Relaxed surfaces of SbSn2Mg6 (P-3m1)

Miller indices refer to the conventional cell with roughly a = 4.8 Å, c = 11.7 Å. A slab's termination, or an adsorbate's site, needn't be the most stable one. Unless it was free, the lattice is the bulk crystal's, which may come from another functional.

A (0001) slab (6 Mg, 1 Sb and 2 Sn atoms), relaxed in r2SCAN:
9
Lattice="4.7799 0 0 -2.3899 4.1395 0 0 0 24.2248" pbc="T T F"
Mg 0 2.76 7.443
Sn 2.39 1.38 8.083
Mg 0 0 9.099
Mg 2.39 1.38 10.995
Sb 0 0 12.112
Mg 0 2.76 13.23
Mg 0 0 15.125
Sn 0 2.76 16.142
Mg 2.39 1.38 16.782

A (10-10) slab (36 Mg, 6 Sb and 12 Sn atoms), relaxed in r2SCAN:
54
Lattice="9.5598 0 0 0 11.848 0 0 0 26.7385" pbc="T T F"
Sb 4.719 0.006 7.136
Mg 4.75 2.818 7.45
Mg 9.544 2.307 8.177
Mg 6.951 0.937 8.519
Sn 2.348 3.948 8.467
Sn 7.181 3.94 8.458
Mg 2.551 0.954 8.596
Mg 2.375 6.806 8.774
Mg 7.178 6.796 8.78
Mg 9.537 11.095 9.451
Sn 0.002 8.082 9.748
Mg 4.765 10.695 9.697
Mg 9.554 5.028 9.882
Sn 4.775 7.846 9.872
Mg 4.767 4.874 9.954
Mg 7.177 8.859 11.249
Mg 2.395 3.08 11.27
Mg 7.159 3.072 11.259
Mg 2.383 8.835 11.289
Sb 7.152 11.834 11.312
Sb 2.421 11.814 11.395
Mg 9.543 1.082 12.613
Mg 4.773 6.892 12.638
Mg 0.007 6.972 12.566
Mg 4.8 1.056 12.687
Sn 4.776 3.927 12.743
Sn 0.001 3.979 12.672
Sn 7.173 7.921 13.995
Mg 7.177 4.956 14.1
Sn 2.389 7.869 14.066
Mg 2.407 10.766 14.126
Mg 7.15 10.792 14.051
Mg 2.383 4.876 14.173
Sb 9.529 0.034 15.344
Sb 4.798 0.014 15.426
Mg 0.007 3.013 15.45
Mg 4.773 2.989 15.49
Mg 4.791 8.776 15.479
Mg 9.554 8.768 15.468
Mg 7.183 6.974 16.784
Sn 7.175 4.002 16.867
Mg 2.395 6.82 16.856
Mg 7.185 1.153 17.042
Sn 2.388 3.766 16.991
Mg 2.413 0.753 17.287
Mg 0.015 5.042 17.965
Mg 4.771 5.052 17.959
Mg 9.399 10.894 18.142
Mg 4.999 10.911 18.219
Sn 0.042 7.9 18.272
Sn 4.769 7.908 18.28
Mg 2.406 9.541 18.562
Mg 7.2 9.03 19.289
Sb 7.23 11.842 19.602

A (01-11) slab (18 Mg, 3 Sb and 6 Sn atoms), relaxed in r2SCAN:
27
Lattice="4.7799 0 0 -2.3899 12.5503 0 0 0 24.1481" pbc="T T F"
Mg 0.003 11.036 7.229
Mg 0.003 2.775 7.487
Mg 2.392 6.899 7.482
Sn 2.393 4.115 8.097
Sn 0.002 8.309 8.062
Sb 2.395 12.492 8.06
Mg 2.395 1.373 9.136
Mg 2.392 9.651 9.141
Mg 0.002 5.541 9.191
Mg 2.389 12.458 11.023
Mg 2.389 4.215 11.07
Mg -0.001 8.319 11.051
Sn 2.39 9.75 12.036
Sb 2.39 1.365 12.074
Sn 0 5.531 12.112
Mg 0.001 2.823 13.125
Mg 2.391 6.962 13.097
Mg 0.001 11.066 13.078
Mg 2.385 1.358 15.012
Mg -0.003 5.63 15.007
Mg 2.388 9.74 14.957
Sb -0.005 2.789 16.088
Sn 2.388 6.972 16.086
Sn -0.003 11.166 16.051
Mg -0.002 8.382 16.666
Mg 2.387 12.506 16.661
Mg 2.386 4.245 16.919

A (01-12) slab (48 Mg, 8 Sb and 16 Sn atoms), relaxed in r2SCAN:
72
Lattice="9.5598 0 0 0 14.454 0 0 0 27.8927" pbc="T T F"
Sb 0 14.438 7.148
Mg 2.523 13.572 7.895
Mg 7.037 13.572 7.895
Mg 0 8.898 8.027
Mg 4.78 8.877 8.004
Sn 2.408 10.392 8.202
Sn 7.152 10.392 8.202
Mg 0 11.989 8.699
Mg 4.78 11.909 8.962
Mg 2.379 4.88 9.157
Mg 7.181 4.88 9.157
Sn 0 6.345 9.373
Sn 4.78 6.329 9.354
Mg 4.78 0.356 9.647
Mg 0 0.707 9.811
Mg 2.398 8.05 10.009
Mg 7.162 8.05 10.009
Sb 2.423 2.36 10.566
Sb 7.137 2.36 10.566
Mg 0 3.982 11.097
Mg 4.78 3.982 11.09
Mg 2.377 11.151 11.056
Mg 7.183 11.151 11.056
Sn 0 12.809 11.616
Sn 4.78 12.715 11.764
Mg 0 7.217 12.188
Mg 4.78 7.235 12.167
Mg 2.42 14.296 12.213
Mg 7.139 14.296 12.213
Sn 2.382 8.751 12.871
Sn 7.178 8.751 12.871
Mg 2.404 3.061 13.382
Mg 7.156 3.061 13.382
Mg 0 10.43 13.36
Mg 4.78 10.364 13.457
Sb 4.78 4.761 13.935
Sb 0 4.723 13.958
Mg 0 13.574 14.436
Mg 2.376 6.423 14.51
Mg 7.183 6.423 14.51
Mg 4.78 13.508 14.533
Sn 2.398 0.734 15.021
Sn 7.162 0.734 15.021
Mg 0 2.249 15.725
Mg 4.78 2.267 15.705
Mg 2.359 9.642 15.68
Mg 7.2 9.642 15.68
Sn 0 11.223 16.128
Sn 4.78 11.129 16.277
Mg 0 5.502 16.803
Mg 4.78 5.502 16.796
Mg 2.403 12.787 16.837
Mg 7.157 12.787 16.837
Sb 2.357 7.124 17.327
Sb 7.203 7.124 17.327
Mg 2.382 1.434 17.884
Mg 7.178 1.434 17.884
Mg 4.78 8.777 18.082
Mg 0 9.128 18.246
Sn 4.78 3.139 18.519
Sn 0 3.156 18.538
Mg 2.401 4.604 18.736
Mg 7.159 4.604 18.736
Mg 0 12.029 18.931
Mg 4.78 11.949 19.193
Sn 2.372 13.546 19.69
Sn 7.187 13.546 19.69
Mg 0 0.607 19.889
Mg 4.78 0.586 19.866
Mg 2.257 10.366 19.998
Mg 7.303 10.366 19.998
Sb 4.78 9.5 20.745

A (11-21) slab (30 Mg, 5 Sb and 10 Sn atoms), relaxed in r2SCAN with the first 15 atoms held:
45
Lattice="8.279 0 0 4.1395 12.0867 0 0 0 25.6467" pbc="T T F"
Mg 6.899 5.342 11.082
Sn 9.659 6.319 11.279
Mg 4.14 7.206 11.458
Mg 9.659 9.125 11.846
Sb 4.14 10.196 12.062
Mg 6.899 11.268 12.278
Mg 8.279 1.1 12.665
Sn 2.76 1.987 12.844
Mg 5.519 2.964 13.041
Mg 2.76 4.869 13.425
Sn 5.519 5.846 13.622
Mg 8.279 6.733 13.801
Mg 5.519 8.652 14.188
Sb 8.279 9.724 14.404
Mg 11.039 10.795 14.621
Sb 4.193 11.171 7.445
Mg 3.133 8.495 7.669
Mg 2.582 0.175 7.944
Mg 8.262 2.068 7.902
Sn 2.765 2.961 8.006
Mg 5.516 3.947 8.267
Mg 2.783 5.764 8.707
Sn 5.578 6.82 8.829
Mg 8.489 7.678 8.827
Mg 5.602 9.595 9.433
Sb 8.314 10.685 9.79
Mg 11.077 11.736 9.823
Mg 4.122 1.671 10.285
Sn 6.905 2.472 10.498
Mg 1.435 3.402 10.6
Mg 4.052 0.606 15.114
Sn 6.909 1.486 15.22
Mg 1.442 2.488 15.471
Mg 6.817 4.393 15.917
Sn 9.594 5.422 16.072
Mg 4.19 6.253 16.312
Mg 9.672 8.289 16.68
Sb 4.138 9.261 16.654
Mg 0.268 0.003 17.104
Mg 7.056 10.043 17.328
Sn 2.828 0.943 17.705
Mg 5.46 2.127 17.682
Mg 7.362 6.84 17.912
Mg 2.893 3.888 17.973
Sn 5.501 4.838 18.509

A (11-22) slab (60 Mg, 10 Sb and 20 Sn atoms), relaxed in r2SCAN:
90
Lattice="12.7759 0 0 0 16.558 0 0 0 25.4019" pbc="T T F"
Sb 0.193 0.065 7.092
Sn 8.188 15.09 7.646
Mg 5.647 16.227 7.662
Sn 8.38 6.926 7.767
Mg 6.73 9.124 7.851
Mg 0.932 14.097 7.987
Mg 2.781 0.076 8.226
Mg 3.929 8.161 8.342
Sn 3.74 13.795 8.481
Mg 10.739 15.8 8.468
Mg 9.131 4.391 8.561
Sn 3.659 5.361 8.573
Mg 1.071 6.49 8.645
Mg 9.201 12.675 8.557
Mg 4.65 2.598 8.821
Mg 10.942 7.098 8.932
Mg 4.638 11.078 8.898
Sb 11.969 12.159 9.289
Sb 11.888 4.203 9.508
Mg 0.169 1.417 9.578
Mg 6.396 5.64 9.574
Mg 0.212 9.37 9.584
Mg 6.448 13.765 9.631
Sn 7.324 2.774 10.056
Sn 7.409 10.951 10.076
Mg 8.117 16.515 10.176
Mg 8.279 8.098 10.449
Mg 2.041 12.351 10.458
Mg 1.973 4.094 10.567
Sn 2.834 9.568 10.816
Sn 2.795 1.381 10.882
Mg 10.082 10.932 11.145
Mg 3.685 15.129 11.097
Mg 9.967 2.765 11.228
Mg 3.723 6.733 11.234
Sb 11.02 0.021 11.505
Mg 12.019 13.747 11.749
Sb 11.008 8.244 11.796
Mg 5.528 1.412 11.917
Mg 5.551 9.632 11.976
Mg 11.972 5.44 12.097
Sn 6.434 15.193 12.252
Sn 6.449 6.904 12.409
Mg 7.261 4.145 12.64
Mg 7.235 12.425 12.599
Mg 1.07 8.273 12.803
Mg 1.044 16.552 12.762
Sn 1.856 13.794 12.993
Sn 1.871 5.504 13.15
Mg 9.109 15.258 13.305
Mg 2.755 11.066 13.426
Mg 2.777 2.727 13.485
Sb 10.073 12.454 13.606
Mg 9.062 6.951 13.653
Sb 10.061 4.119 13.897
Mg 11.114 1.374 14.174
Mg 4.582 13.965 14.168
Mg 4.62 5.568 14.305
Mg 10.999 9.765 14.256
Sn 5.51 2.759 14.52
Sn 5.471 11.13 14.585
Mg 6.332 0.046 14.835
Mg 6.264 8.347 14.944
Mg 0.026 12.6 14.953
Mg 0.188 4.183 15.226
Sn 0.981 1.365 15.345
Sn 0.896 9.747 15.326
Mg 8.136 2.723 15.824
Mg 1.857 6.932 15.771
Mg 8.094 11.328 15.818
Mg 1.909 15.058 15.828
Sb 9.193 16.495 15.894
Sb 9.112 8.539 16.113
Mg 3.667 9.62 16.504
Mg 10.139 13.599 16.47
Mg 3.655 1.542 16.581
Mg 11.88 8.023 16.845
Mg 7.234 14.207 16.757
Sn 4.646 15.336 16.829
Mg 11.95 16.306 16.84
Mg 10.342 4.898 16.934
Sn 4.565 6.903 16.921
Mg 4.376 12.536 17.06
Mg 5.524 4.064 17.176
Mg 7.373 6.6 17.415
Mg 1.575 11.573 17.551
Sn 12.701 13.772 17.635
Mg 2.658 4.47 17.74
Sn 0.117 5.607 17.756
Sb 8.112 4.075 18.31
